Relaxed structures from a DFT study of P substituting for Al at the Σ9 (221)[1-10] symmetric tilt grain boundary in CsCl-type RuAl

They can include metastable forms and reference structures, such as a clean host or a free molecule. Learned potentials proposed many of the starting structures, and made any amorphous part.

A periodic cell (Al71PRu72), relaxed in r2SCAN with the first 21 atoms held:
144
Lattice="6.328 6.328 0 -6.328 6.328 0 0 0 24.4298" pbc="T T T"
Al 0 2.816 0
Ru -2.109 4.213 0
Ru 2.109 4.213 0
Al -4.219 5.723 0
Al 0 5.723 0
Al 4.219 5.723 0
Al -2.109 9.144 0
Al 2.109 9.144 0
Ru 0 10.541 0
Ru -4.219 7.875 1.265
Ru 0 7.875 1.265
Ru 4.219 7.875 1.265
Al -2.109 6.27 1.67
Al 2.109 6.27 1.67
Al 0 12.598 1.67
Al -2.109 6.27 22.76
Al 2.109 6.27 22.76
Al 0 12.598 22.76
Ru -4.219 7.875 23.165
Ru 0 7.875 23.165
Ru 4.219 7.875 23.165
Ru -4.218 4.906 2.189
Ru 0.001 4.907 2.189
Ru 4.22 4.906 2.189
Al -2.108 3.623 2.651
Al 2.111 3.623 2.651
Al 0.002 9.95 2.655
Ru 0.002 2.119 2.94
Ru -2.107 8.446 2.941
Ru 2.112 8.446 2.941
Al -4.217 7.012 3.683
Al 0.001 7.013 3.685
Al 4.22 7.012 3.683
Ru -2.108 5.638 4.164
Ru 2.11 5.638 4.164
Ru 0.001 11.966 4.166
Al 0.001 4.197 4.647
Al -2.107 10.523 4.648
Al 2.109 10.523 4.648
Ru -2.109 2.82 5.091
Ru 2.11 2.82 5.092
Ru 0.001 9.147 5.099
Al 0.001 1.446 5.558
Al -2.109 7.776 5.558
Al 2.11 7.776 5.558
Ru -4.217 6.33 6.11
Ru 0.001 6.333 6.114
Ru 4.219 6.33 6.11
Al -2.108 4.885 6.661
Al 2.111 4.886 6.66
Al 0.001 11.215 6.668
Ru 0.002 3.51 7.119
Ru -2.107 9.84 7.127
Ru 2.109 9.84 7.126
Al -2.11 2.134 7.569
Al 2.113 2.134 7.569
Al 0.001 8.467 7.591
Ru 0.001 0.701 8.062
Ru -2.1 7.024 8.06
Ru 2.101 7.024 8.06
Al -4.22 5.65 8.536
Al 0.001 5.645 8.538
Al 4.221 5.65 8.536
Ru -2.108 4.204 9.253
Ru 2.108 4.203 9.253
Ru 0 10.534 9.274
Al 0 2.73 9.578
Al -2.089 9.032 9.571
Al 2.09 9.032 9.571
Ru -4.216 7.764 10.032
Ru 4.217 7.763 10.032
Ru 0.001 7.707 10.147
Al 0.001 0.06 10.547
Al -2.144 6.359 10.527
Al 2.146 6.359 10.527
Ru -4.204 4.783 10.953
Ru 4.21 4.783 10.953
Ru 0.004 4.853 10.963
Ru 0 2.138 12.216
Al -2.129 3.493 12.211
Al 2.13 3.493 12.211
Al -4.212 6.941 12.215
P 0 6.895 12.215
Al 4.212 6.941 12.215
Ru -2.022 8.392 12.215
Ru 2.022 8.392 12.215
Al 0 9.963 12.222
Ru -4.204 4.783 13.478
Ru 4.204 4.784 13.477
Ru 0.001 4.853 13.469
Al 0 0.061 13.884
Al -2.144 6.362 13.904
Al 2.145 6.362 13.904
Ru 0 7.709 14.282
Ru -4.216 7.765 14.398
Ru 4.216 7.765 14.398
Al 0 2.73 14.854
Al -2.089 9.033 14.859
Al 2.089 9.033 14.86
Ru -2.107 4.205 15.175
Ru 2.108 4.205 15.175
Ru 0 10.536 15.156
Al 0 5.646 15.893
Al -4.22 5.651 15.894
Al 4.221 5.651 15.894
Ru 0 0.703 16.37
Ru -2.1 7.026 16.371
Ru 2.101 7.026 16.371
Al 0 8.469 16.839
Al -2.112 2.136 16.861
Al 2.112 2.136 16.861
Ru 0 3.512 17.312
Ru -2.108 9.841 17.304
Ru 2.108 9.841 17.304
Al -2.109 4.886 17.769
Al 2.109 4.886 17.769
Al 0 11.215 17.762
Ru -4.218 6.331 18.32
Ru 0 6.333 18.316
Ru 4.218 6.331 18.32
Al 0 1.447 18.873
Al -2.11 7.777 18.872
Al 2.11 7.777 18.872
Ru -2.11 2.819 19.338
Ru 2.11 2.819 19.338
Ru 0 9.146 19.331
Al 0 4.196 19.783
Al -2.109 10.522 19.782
Al 2.108 10.522 19.782
Ru -2.11 5.638 20.265
Ru 2.109 5.638 20.265
Ru -0.001 11.966 20.263
Al -4.219 7.012 20.747
Al 0 7.013 20.745
Al 4.218 7.012 20.747
Ru -0.001 2.118 21.491
Ru -2.11 8.446 21.49
Ru 2.109 8.445 21.49
Al -2.11 3.623 21.778
Al 2.109 3.623 21.778
Al 0 9.95 21.774
Ru -4.219 4.906 22.24
Ru 0 4.906 22.241
Ru 4.219 4.906 22.24

A periodic cell (Al71PRu72), relaxed in r2SCAN with the first 21 atoms held:
144
Lattice="6.328 6.328 0 -6.328 6.328 0 0 0 24.4298" pbc="T T T"
Al 0 2.816 0
Ru -2.109 4.213 0
Ru 2.109 4.213 0
Al -4.219 5.723 0
Al 0 5.723 0
Al 4.219 5.723 0
Al -2.109 9.144 0
Al 2.109 9.144 0
Ru 0 10.541 0
Ru -4.219 7.875 1.265
Ru 0 7.875 1.265
Ru 4.219 7.875 1.265
Al -2.109 6.27 1.67
Al 2.109 6.27 1.67
Al 0 12.598 1.67
Al -2.109 6.27 22.76
Al 2.109 6.27 22.76
Al 0 12.598 22.76
Ru -4.219 7.875 23.165
Ru 0 7.875 23.165
Ru 4.219 7.875 23.165
Ru -4.218 4.904 2.189
Ru 0.001 4.905 2.187
Ru 4.218 4.905 2.187
Al -2.108 3.624 2.648
Al 0.001 9.952 2.648
Al 2.111 3.621 2.653
Ru 0.001 2.116 2.941
Ru -2.106 8.444 2.94
Ru 2.111 8.446 2.943
Al -4.218 7.01 3.679
Al 0.003 7.009 3.683
Al 4.218 7.009 3.683
Ru -2.108 5.636 4.164
Ru 2.11 5.636 4.164
Ru 0 11.964 4.164
Al -0.001 4.186 4.642
Al -2.108 10.514 4.642
Al 2.11 10.52 4.656
Ru -2.121 2.82 5.09
Ru 2.11 2.813 5.091
Ru 0.012 9.148 5.09
Al -0.001 1.443 5.558
Al -2.107 7.77 5.558
Al 2.11 7.767 5.579
Ru -4.218 6.32 6.101
Ru 0.006 6.314 6.108
Ru 4.214 6.314 6.108
Al -2.114 4.88 6.657
Al 2.11 4.899 6.665
Al 0.006 11.208 6.657
Ru 0.006 3.514 7.122
Ru -2.113 9.842 7.122
Ru 2.11 9.815 7.216
Al -2.064 2.111 7.514
Al -0.044 8.439 7.514
Al 2.11 2.122 7.566
Ru -0.016 0.688 8.066
Ru -2.092 7.016 8.066
Ru 2.11 7.08 8.111
Al 0.01 5.644 8.549
Al 4.209 5.645 8.55
Al -4.218 5.714 8.514
Ru -2.176 4.175 9.24
Ru 2.109 4.188 9.22
Ru 0.067 10.504 9.242
P 2.108 9.006 9.539
Al -0.023 2.703 9.569
Al -2.086 9.031 9.569
Ru -4.218 7.753 10.035
Ru 0.106 7.803 10.007
Ru 4.112 7.804 10.007
Al 0 0.038 10.53
Al -2.108 6.366 10.53
Al 2.11 6.252 10.601
Ru -4.216 4.664 10.875
Ru -0.052 4.775 10.953
Ru 4.275 4.774 10.953
Al 2.109 3.505 12.073
Ru 2.109 8.458 12.146
Ru -0.003 2.107 12.2
Al -4.219 6.897 12.2
Al -0.019 6.934 12.189
Al 4.236 6.934 12.189
Ru -2.107 8.435 12.2
Al -2.085 3.507 12.504
Al -0.025 9.835 12.502
Ru -4.219 4.786 13.438
Ru 0.047 4.794 13.484
Ru 4.171 4.794 13.484
Al -0.003 0.039 13.885
Al -2.106 6.367 13.885
Al 2.109 6.413 13.871
Ru -4.219 7.755 14.386
Ru 0.005 7.751 14.382
Ru 4.213 7.751 14.382
Al -0.012 2.708 14.857
Al -2.097 9.035 14.857
Al 2.109 9.062 14.854
Ru 2.11 4.21 15.14
Ru -2.1 4.22 15.199
Ru -0.01 10.548 15.198
Al -4.219 5.644 15.874
Al -0.002 5.651 15.899
Al 4.22 5.652 15.9
Ru 0.002 0.699 16.375
Ru -2.11 7.027 16.375
Ru 2.109 7.03 16.367
Al 2.109 2.14 16.85
Al -2.109 2.139 16.851
Al 0 8.467 16.851
Ru 0.002 3.516 17.309
Ru -2.112 9.844 17.308
Ru 2.109 9.842 17.307
Al -2.11 4.889 17.776
Al 2.109 4.888 17.764
Al 0 11.217 17.776
Ru -4.219 6.333 18.313
Ru 0.002 6.334 18.322
Ru 4.217 6.334 18.323
Al 0.001 1.448 18.873
Al -2.11 7.776 18.873
Al 2.109 7.778 18.87
Ru -2.107 2.818 19.337
Ru 2.109 2.82 19.335
Ru -0.002 9.146 19.336
Al 0 4.196 19.784
Al -2.11 10.523 19.784
Al 2.109 10.523 19.781
Ru -2.11 5.638 20.267
Ru 2.109 5.639 20.264
Ru 0 11.966 20.267
Al -4.219 7.013 20.744
Al 0 7.013 20.748
Al 4.218 7.013 20.748
Ru 0 2.118 21.491
Ru -2.11 8.446 21.49
Ru 2.109 8.446 21.488
Al -2.11 3.623 21.777
Al 2.109 3.623 21.777
Al 0 9.95 21.777
Ru -4.219 4.906 22.24
Ru 0 4.906 22.241
Ru 4.218 4.906 22.241

A periodic cell (Al71PRu72), relaxed in r2SCAN with the first 21 atoms held:
144
Lattice="6.328 6.328 0 -6.328 6.328 0 0 0 24.4298" pbc="T T T"
Al 0 2.816 0
Ru -2.109 4.213 0
Ru 2.109 4.213 0
Al -4.219 5.723 0
Al 0 5.723 0
Al 4.219 5.723 0
Al -2.109 9.144 0
Al 2.109 9.144 0
Ru 0 10.541 0
Ru -4.219 7.875 1.265
Ru 0 7.875 1.265
Ru 4.219 7.875 1.265
Al -2.109 6.27 1.67
Al 2.109 6.27 1.67
Al 0 12.598 1.67
Al -2.109 6.27 22.76
Al 2.109 6.27 22.76
Al 0 12.598 22.76
Ru -4.219 7.875 23.165
Ru 0 7.875 23.165
Ru 4.219 7.875 23.165
Ru -4.218 4.908 2.189
Ru 0.001 4.907 2.188
Ru 4.219 4.908 2.188
Al -2.108 3.625 2.654
Al 2.111 3.626 2.651
Al 0.002 9.952 2.654
Ru 0.003 2.121 2.937
Ru -2.108 8.449 2.937
Ru 2.112 8.45 2.937
Al -4.217 7.014 3.685
Al 0.001 7.018 3.678
Al 4.22 7.018 3.678
Ru -2.108 5.642 4.163
Ru 2.11 5.644 4.162
Ru 0 11.97 4.162
Al 0 4.199 4.645
Al -2.109 10.527 4.645
Al 2.11 10.53 4.647
Ru -2.109 2.823 5.095
Ru 2.109 2.825 5.091
Ru 0 9.151 5.095
Al 0 1.449 5.553
Al -2.108 7.777 5.553
Al 2.11 7.783 5.558
Ru -4.218 6.34 6.112
Ru 0.01 6.341 6.099
Ru 4.209 6.342 6.099
Al -2.112 4.895 6.658
Al 2.11 4.893 6.655
Al 0.004 11.223 6.657
Ru 0.001 3.512 7.121
Ru -2.108 9.84 7.121
Ru 2.11 9.839 7.123
Al -2.113 2.137 7.58
Al 2.11 2.155 7.575
Al 0.005 8.465 7.58
Ru 0.006 0.713 8.057
Ru -2.114 7.041 8.058
Ru 2.11 6.992 8.127
Al -0.064 5.633 8.487
Al 4.282 5.634 8.487
Al -4.219 5.655 8.538
Ru -2.091 4.213 9.271
Ru 2.109 4.306 9.294
Ru -0.019 10.541 9.27
Al 2.109 9.108 9.537
Al -0.015 2.722 9.579
Al -2.096 9.05 9.579
Ru 0.061 7.699 10.038
Ru 4.157 7.699 10.037
Ru -4.219 7.777 10.025
P 2.109 6.471 10.435
Al -0.011 0.052 10.536
Al -2.099 6.38 10.536
Ru 0.125 4.826 10.941
Ru 4.098 4.827 10.94
Ru -4.216 4.81 10.958
Al -2.126 3.514 12.096
Ru 2.108 8.347 12.137
Al 0.015 9.841 12.088
Ru -0.016 2.121 12.203
Al -4.22 6.943 12.206
Al -0.029 6.927 12.241
Al 4.246 6.927 12.24
Ru -2.095 8.448 12.204
Al 2.109 3.46 12.508
Ru -4.221 4.765 13.466
Ru -0.034 4.78 13.476
Ru 4.253 4.779 13.475
Al 0.01 0.055 13.886
Al 2.109 6.35 13.911
Al -2.121 6.382 13.887
Ru -4.219 7.736 14.399
Ru 0.001 7.749 14.412
Ru 4.217 7.75 14.412
Al 2.109 9.023 14.849
Al 0.012 2.706 14.871
Al -2.122 9.034 14.871
Ru -2.109 4.199 15.15
Ru -0.002 10.526 15.15
Ru 2.109 4.207 15.206
Al -4.219 5.63 15.893
Al 0.002 5.64 15.895
Al 4.216 5.639 15.895
Ru 0.001 0.686 16.379
Ru -2.111 7.014 16.379
Ru 2.109 7.021 16.386
Al -2.107 2.132 16.866
Al 2.109 2.131 16.862
Al -0.004 8.459 16.866
Ru -0.001 3.507 17.312
Ru -2.11 9.835 17.313
Ru 2.108 9.833 17.306
Al -2.11 4.876 17.768
Al 2.109 4.88 17.781
Al -0.001 11.204 17.768
Ru -4.219 6.323 18.32
Ru -0.003 6.324 18.324
Ru 4.22 6.324 18.324
Al -0.001 1.444 18.877
Al -2.109 7.771 18.877
Al 2.109 7.771 18.881
Ru -2.111 2.815 19.34
Ru 2.109 2.811 19.341
Ru 0.001 9.143 19.341
Al 0 4.189 19.787
Al -2.11 10.517 19.787
Al 2.109 10.519 19.784
Ru -2.11 5.633 20.266
Ru 2.109 5.634 20.269
Ru -0.001 11.961 20.266
Al -4.219 7.007 20.748
Al -0.001 7.009 20.75
Al 4.218 7.009 20.75
Ru 0 2.115 21.491
Ru -2.11 8.443 21.491
Ru 2.109 8.444 21.493
Al -2.109 3.622 21.78
Al 2.109 3.621 21.779
Al -0.001 9.95 21.78
Ru -4.219 4.904 22.242
Ru 0 4.904 22.242
Ru 4.218 4.904 22.243

A periodic cell (Al71PRu72), relaxed in r2SCAN with the first 21 atoms held:
144
Lattice="6.328 6.328 0 -6.328 6.328 0 0 0 24.4298" pbc="T T T"
Al 0 2.816 0
Ru -2.109 4.213 0
Ru 2.109 4.213 0
Al -4.219 5.723 0
Al 0 5.723 0
Al 4.219 5.723 0
Al -2.109 9.144 0
Al 2.109 9.144 0
Ru 0 10.541 0
Ru -4.219 7.875 1.265
Ru 0 7.875 1.265
Ru 4.219 7.875 1.265
Al -2.109 6.27 1.67
Al 2.109 6.27 1.67
Al 0 12.598 1.67
Al -2.109 6.27 22.76
Al 2.109 6.27 22.76
Al 0 12.598 22.76
Ru -4.219 7.875 23.165
Ru 0 7.875 23.165
Ru 4.219 7.875 23.165
Ru -4.218 4.909 2.186
Ru 0.001 4.908 2.187
Ru 4.219 4.909 2.186
Al -2.108 3.626 2.646
Al 2.112 3.626 2.646
Al 0.002 9.955 2.646
Ru 0.002 2.122 2.931
Ru -2.106 8.449 2.931
Ru 2.111 8.449 2.931
Al -4.217 7.016 3.674
Al 0.001 7.015 3.678
Al 4.219 7.016 3.674
Ru -2.108 5.642 4.159
Ru 2.11 5.642 4.159
Ru 0.001 11.971 4.157
Al 0.001 4.196 4.639
Al -2.109 10.526 4.638
Al 2.11 10.526 4.638
Ru -2.11 2.823 5.082
Ru 2.11 2.823 5.082
Ru 0 9.153 5.082
Al 0 1.455 5.543
Al -2.108 7.784 5.543
Al 2.109 7.783 5.543
Ru -4.219 6.337 6.093
Ru 0.001 6.331 6.101
Ru 4.22 6.337 6.093
Al 2.11 4.883 6.65
Al -2.108 4.883 6.65
Al 0.001 11.219 6.651
Ru 0.001 3.516 7.115
Ru -2.108 9.849 7.112
Ru 2.11 9.848 7.112
Al -2.113 2.145 7.559
Al 2.115 2.145 7.559
Al 0.001 8.469 7.55
Ru 0.001 0.71 8.039
Ru -2.108 7.021 8.033
Ru 2.11 7.02 8.033
Al 0 5.636 8.526
Al -4.222 5.675 8.507
Al 4.223 5.675 8.508
Ru 0 10.561 9.246
Ru -2.124 4.224 9.273
Ru 2.125 4.224 9.273
Al -0.001 2.709 9.544
Al -2.081 9.032 9.536
Al 2.081 9.033 9.536
Ru 0.001 7.716 9.991
Ru -4.202 7.781 10.028
Ru 4.202 7.781 10.027
Al 0.001 0.086 10.518
Al -2.106 6.401 10.532
Al 2.108 6.401 10.532
Ru 0.005 4.749 10.941
Ru -4.202 4.795 10.888
Ru 4.209 4.794 10.888
Ru -0.001 2.13 12.214
Al -4.208 6.941 12.203
Al -0.001 6.861 12.19
Al 4.207 6.94 12.203
Ru -1.952 8.528 12.212
Ru 1.95 8.53 12.213
Al -2.157 3.499 12.271
Al 2.158 3.499 12.273
P -0.003 9.719 13.069
Ru -4.272 4.776 13.426
Ru 4.269 4.777 13.427
Ru -0.001 4.763 13.496
Al -0.001 0.059 13.908
Al -2.117 6.378 13.881
Al 2.115 6.379 13.88
Ru -0.001 7.748 14.388
Ru -4.206 7.758 14.388
Ru 4.205 7.758 14.388
Al -0.001 2.691 14.886
Al -2.131 9.064 14.917
Al 2.13 9.063 14.918
Ru -2.095 4.213 15.172
Ru 2.093 4.215 15.171
Ru -0.001 10.528 15.283
Al -4.208 5.629 15.865
Al -0.001 5.626 15.925
Al 4.207 5.63 15.866
Ru -0.001 0.671 16.381
Ru -2.109 7.019 16.375
Ru 2.107 7.018 16.375
Al -2.11 2.131 16.862
Al 2.108 2.131 16.862
Al -0.001 8.445 16.879
Ru -0.001 3.503 17.322
Ru -2.111 9.842 17.334
Ru 2.109 9.841 17.335
Al -2.108 4.881 17.774
Al 2.106 4.88 17.775
Al -0.001 11.22 17.835
Ru -4.213 6.326 18.317
Ru 0 6.323 18.341
Ru 4.212 6.325 18.317
Al 0 1.435 18.878
Al -2.111 7.769 18.878
Al 2.11 7.769 18.878
Ru -2.107 2.814 19.345
Ru 2.106 2.814 19.345
Ru -0.001 9.135 19.355
Al -0.001 4.186 19.794
Al -2.11 10.521 19.796
Al 2.109 10.521 19.796
Ru -2.11 5.633 20.271
Ru 2.108 5.633 20.271
Ru -0.001 11.965 20.286
Al -4.218 7.007 20.746
Al 4.216 7.008 20.746
Al -0.001 7.005 20.76
Ru 0 2.115 21.495
Ru -2.111 8.444 21.494
Ru 2.11 8.444 21.495
Al -2.109 3.621 21.782
Al 2.108 3.621 21.782
Al -0.001 9.949 21.787
Ru -4.218 4.904 22.246
Ru 0 4.901 22.246
Ru 4.217 4.904 22.245

A slab (Al71PRu72, net moment 8.3 μB), relaxed in r2SCAN with the first 21 atoms held:
144
Lattice="6.328 6.328 0 -6.328 6.328 0 0 0 36.23" pbc="T T F"
Al -2.109 6.254 15.664
Al 2.109 6.254 15.664
Al 0 12.582 15.664
Ru -4.219 7.867 16.067
Ru 0 7.867 16.067
Ru 4.219 7.867 16.067
Ru -2.109 4.2 17.331
Ru 2.109 4.2 17.331
Al -4.219 5.71 17.33
Al 0 5.71 17.33
Al 4.219 5.71 17.33
Ru 0 10.528 17.331
Al 0 2.807 17.37
Al -2.109 9.135 17.37
Al 2.109 9.135 17.37
Ru -4.219 7.859 18.601
Ru 0 7.859 18.601
Ru 4.219 7.859 18.601
Al -2.109 6.256 18.995
Al 2.109 6.256 18.995
Al 0 12.584 18.995
Ru -4.218 4.966 6.49
Ru 0 4.965 6.49
Ru 4.22 4.965 6.49
Al 0.001 0.102 6.808
Al -2.108 6.43 6.808
Al 2.11 6.429 6.809
Ru -4.218 7.697 7.259
Ru 0.001 7.697 7.258
Ru 4.219 7.697 7.259
Al 0.001 2.719 7.773
Al -2.109 9.047 7.773
Al 2.11 9.047 7.773
Ru -2.109 4.198 8.025
Ru 2.109 4.197 8.025
Ru 0 10.526 8.025
Al -4.218 5.649 8.838
Al 0.001 5.649 8.838
Al 4.219 5.649 8.838
Ru 0.001 0.683 9.279
Ru -2.108 7.011 9.279
Ru 2.11 7.011 9.279
Al -2.109 2.108 9.739
Al -4.218 8.436 9.739
Al 0.001 8.436 9.739
Ru 0.001 3.493 10.201
Ru -2.109 9.821 10.201
Ru 2.11 9.821 10.201
Al -2.108 4.873 10.67
Al 2.11 4.873 10.67
Al 0.001 11.201 10.67
Ru -4.217 6.318 11.229
Ru 0.001 6.318 11.229
Ru 4.22 6.318 11.229
Al 0.001 1.435 11.775
Al -2.108 7.763 11.775
Al 2.11 7.763 11.775
Ru -2.109 2.812 12.232
Ru 2.11 2.812 12.232
Ru 0 9.14 12.232
Al 0 4.18 12.684
Al -2.109 10.508 12.684
Al 2.109 10.508 12.684
Ru -2.109 5.631 13.167
Ru 2.109 5.631 13.168
Ru 0 11.959 13.167
Al -4.218 7.009 13.649
Al 0 7.009 13.649
Al 4.219 7.009 13.649
Ru 0.001 2.109 14.4
Ru -2.108 8.437 14.4
Ru 2.11 8.437 14.4
Al -2.108 3.612 14.674
Al 2.11 3.612 14.674
Al 0.001 9.94 14.674
Ru -4.218 4.896 15.141
Ru 0 4.896 15.141
Ru 4.219 4.896 15.141
Ru -4.219 4.89 19.518
Ru -0.001 4.889 19.518
Ru 4.217 4.89 19.518
Al -2.111 3.607 19.983
Al 2.108 3.607 19.983
Al -0.001 9.937 19.976
Ru -0.001 2.097 20.278
Ru -2.111 8.425 20.277
Ru 2.108 8.425 20.277
Al -4.221 6.988 21.03
Al -0.003 6.985 21.029
Al 4.216 6.989 21.03
Ru -2.113 5.622 21.489
Ru 2.107 5.622 21.49
Ru -0.003 11.952 21.486
Al -0.003 4.185 21.976
Al -2.113 10.515 21.978
Al 2.106 10.515 21.978
Ru -2.112 2.798 22.42
Ru 2.105 2.797 22.421
Ru -0.003 9.127 22.411
Al -0.004 1.423 22.902
Al -2.113 7.755 22.896
Al 2.106 7.756 22.897
Ru -4.223 6.32 23.477
Ru -0.004 6.317 23.476
Ru 4.214 6.32 23.476
Al -0.004 11.211 23.948
Al -2.112 4.881 23.959
Al 2.104 4.881 23.959
Ru -0.004 3.501 24.444
Ru -2.12 9.833 24.447
Ru 2.111 9.834 24.447
Al -2.113 2.115 24.917
Al 2.104 2.115 24.917
Al -0.004 8.459 24.883
Ru -0.005 0.678 25.419
Ru -2.105 7.012 25.407
Ru 2.096 7.012 25.408
Al -4.22 5.587 25.973
Al -0.005 5.574 25.971
Al 4.209 5.586 25.973
Ru -0.006 10.537 26.429
Ru -2.106 4.204 26.455
Ru 2.094 4.204 26.456
Al -0.006 2.785 26.915
Al -2.11 9.115 26.917
Al 2.099 9.115 26.917
Ru -4.219 7.717 27.374
Ru -0.006 7.688 27.367
Ru 4.207 7.716 27.374
Al -2.151 6.3 27.862
Al 2.138 6.301 27.863
Al 6.322 6.329 27.906
Ru -4.224 4.89 28.491
Ru 4.212 4.89 28.491
Ru -0.007 4.979 28.557
Al -0.007 9.851 28.843
Al -2.137 3.471 28.893
Al 2.124 3.471 28.894
Ru -0.007 2.129 29.38
Ru -2.003 8.335 29.379
Ru 1.991 8.338 29.379
P -0.005 7.097 29.562
Al -4.217 7.085 29.74
Al 4.202 7.085 29.74

A slab (Al71PRu72, net moment 6.5 μB), relaxed in r2SCAN with the first 21 atoms held:
144
Lattice="6.328 6.328 0 -6.328 6.328 0 0 0 36.23" pbc="T T F"
Al -2.109 6.254 15.664
Al 2.109 6.254 15.664
Al 0 12.582 15.664
Ru -4.219 7.867 16.067
Ru 0 7.867 16.067
Ru 4.219 7.867 16.067
Ru -2.109 4.2 17.331
Ru 2.109 4.2 17.331
Al -4.219 5.71 17.33
Al 0 5.71 17.33
Al 4.219 5.71 17.33
Ru 0 10.528 17.331
Al 0 2.807 17.37
Al -2.109 9.135 17.37
Al 2.109 9.135 17.37
Ru -4.219 7.859 18.601
Ru 0 7.859 18.601
Ru 4.219 7.859 18.601
Al -2.109 6.256 18.995
Al 2.109 6.256 18.995
Al 0 12.584 18.995
Ru 0.304 5.042 6.441
Ru 3.913 5.041 6.441
Ru -4.22 5.111 6.491
Al -1.938 6.371 6.81
Al 6.156 6.372 6.81
P 2.109 6.472 6.89
Ru -4.22 7.628 7.231
Ru 0.122 7.701 7.268
Ru 4.095 7.702 7.267
Al -0.039 2.77 7.714
Al -2.072 9.097 7.714
Al 2.108 9.151 7.811
Ru -2.15 4.209 8.073
Ru 2.109 4.221 8.103
Ru 0.039 10.538 8.073
Al -0.071 5.605 8.828
Al 4.288 5.606 8.828
Al -4.219 5.644 8.882
Ru -0.009 0.713 9.25
Ru -2.101 7.041 9.25
Ru 2.109 6.964 9.207
Al 2.109 2.108 9.72
Al 0.012 8.441 9.734
Al 4.205 8.441 9.734
Ru 0 3.487 10.196
Ru -2.111 9.816 10.196
Ru 2.109 9.816 10.235
Al -2.109 4.888 10.669
Al 2.109 4.88 10.696
Al -0.001 11.216 10.669
Ru -4.218 6.332 11.238
Ru 0.006 6.327 11.213
Ru 4.213 6.327 11.214
Al -0.005 1.432 11.767
Al -2.105 7.76 11.768
Al 2.109 7.757 11.779
Ru -2.111 2.814 12.231
Ru 2.109 2.808 12.23
Ru 0 9.141 12.231
Al -0.001 4.186 12.678
Al -2.11 10.514 12.678
Al 2.109 10.514 12.696
Ru -2.11 5.633 13.166
Ru 2.108 5.629 13.172
Ru -0.001 11.961 13.166
Al -0.001 7.007 13.643
Al 4.219 7.007 13.643
Al -4.219 7.011 13.655
Ru -0.003 2.11 14.4
Ru -2.105 8.439 14.4
Ru 2.11 8.436 14.403
Al -2.109 3.614 14.673
Al 2.11 3.61 14.673
Al 0.001 9.942 14.673
Ru -4.218 4.896 15.144
Ru 0 4.896 15.139
Ru 4.219 4.896 15.139
Ru -4.219 4.89 19.518
Ru 0 4.89 19.518
Ru 4.218 4.89 19.518
Al -2.109 3.608 19.982
Al 2.109 3.607 19.982
Al 0 9.936 19.982
Ru 0 2.097 20.278
Ru -2.11 8.425 20.278
Ru 2.109 8.425 20.279
Al -4.219 6.988 21.029
Al -0.001 6.988 21.029
Al 4.218 6.988 21.029
Ru -2.11 5.624 21.489
Ru 2.108 5.624 21.489
Ru -0.001 11.952 21.489
Al -0.001 4.188 21.975
Al -2.11 10.516 21.975
Al 2.109 10.516 21.975
Ru -2.11 2.798 22.42
Ru 2.109 2.798 22.42
Ru 0 9.126 22.42
Al 0 1.427 22.899
Al -2.11 7.755 22.899
Al 2.109 7.755 22.899
Ru -4.219 6.322 23.477
Ru -0.001 6.322 23.477
Ru 4.218 6.322 23.477
Al -2.11 4.882 23.955
Al 2.109 4.882 23.955
Al 0 11.21 23.954
Ru 0 3.507 24.443
Ru -2.109 9.835 24.443
Ru 2.109 9.835 24.443
Al -2.109 2.123 24.914
Al 2.109 2.123 24.914
Al 0 8.451 24.914
Ru 0 0.68 25.411
Ru -2.109 7.008 25.411
Ru 2.11 7.008 25.411
Al -4.219 5.586 25.973
Al 0 5.586 25.973
Al 4.219 5.586 25.973
Ru -2.11 4.217 26.447
Ru 2.109 4.217 26.448
Ru 0 10.545 26.447
Al -0.001 2.788 26.903
Al -2.11 9.116 26.903
Al 2.109 9.116 26.904
Ru -4.219 7.711 27.359
Ru 0 7.711 27.359
Ru 4.218 7.711 27.359
Al -0.001 0.001 27.901
Al -2.11 6.328 27.901
Al 2.109 6.329 27.902
Ru -4.22 4.895 28.494
Ru -0.001 4.895 28.494
Ru 4.218 4.895 28.494
Al -2.11 3.473 28.87
Al 2.109 3.473 28.87
Al 0 9.801 28.87
Ru 0 2.109 29.372
Ru -2.109 8.437 29.372
Ru 2.109 8.437 29.372
Al -4.219 7.091 29.735
Al -0.001 7.091 29.735
Al 4.218 7.091 29.735
